Relaxed structures: I4/mmm MoSi2(001) on Fm-3m KCl(100)

2 cells of MoSi2(001) on 1 of KCl(100), with [1-10] along [011]; the film is strained by −2.4% and −2.4% in the plane and +1.3% along its normal. The learned potential PET-MAD placed the film on the substrate, for up to three pairs of terminations. DFT then relaxed up to 6 Å on each side of the interface, with the rest of the substrate held and the rest of the film rigid, and the same atoms of each slab alone.

The interface (6 Cl, 6 K, 6 Mo and 12 Si atoms), relaxed in r2SCAN+rVV10:
30
Lattice="4.4126 0 0 0 4.4126 0 0 0 43.2" pbc="T T F"
Cl 4.41 0.002 7.133
K 2.205 2.208 7.158
K 0.007 0.005 10.251
Cl 2.209 2.209 10.251
Cl 0 0 13.375
K 2.206 2.206 13.375
K 0 0 16.495
Cl 2.206 2.206 16.495
Cl 0.007 0.002 19.602
K 2.214 2.208 19.596
K 0.005 0.006 22.692
Cl 2.212 2.213 22.681
Si 0.005 2.181 25.782
Si 2.211 4.386 25.781
Mo 0.004 4.386 27.036
Mo 2.211 2.18 27.065
Si 0.004 2.18 28.323
Si 2.211 4.386 28.323
Si 2.21 2.179 29.637
Si 0.004 4.386 29.638
Mo 0.004 2.179 30.966
Mo 2.21 4.386 30.966
Si 2.21 2.178 32.261
Si 0.004 4.385 32.261
Si 0.001 2.177 33.582
Si 2.207 4.383 33.582
Mo 2.206 2.177 34.833
Mo 4.412 4.383 34.833
Si 0.002 2.177 36.128
Si 2.208 4.383 36.128

The strained slab of I4/mmm MoSi2(001) alone (6 Mo and 12 Si atoms), relaxed in r2SCAN+rVV10:
18
Lattice="4.4126 0 0 0 4.4126 0 0 0 24" pbc="T T F"
Si 0.003 2.176 6.82
Si 2.209 4.382 6.82
Mo 2.209 2.176 8.079
Mo 0.003 4.382 8.079
Si 0.003 2.176 9.355
Si 2.209 4.382 9.355
Si 2.207 2.176 10.67
Si 0.001 4.382 10.67
Mo 0 2.176 11.999
Mo 2.206 4.382 11.999
Si 2.206 2.175 13.293
Si 0 4.381 13.293
Si 4.41 2.173 14.614
Si 2.204 4.38 14.614
Mo 2.202 2.173 15.866
Mo 4.408 4.38 15.866
Si 4.411 2.173 17.16
Si 2.204 4.379 17.16
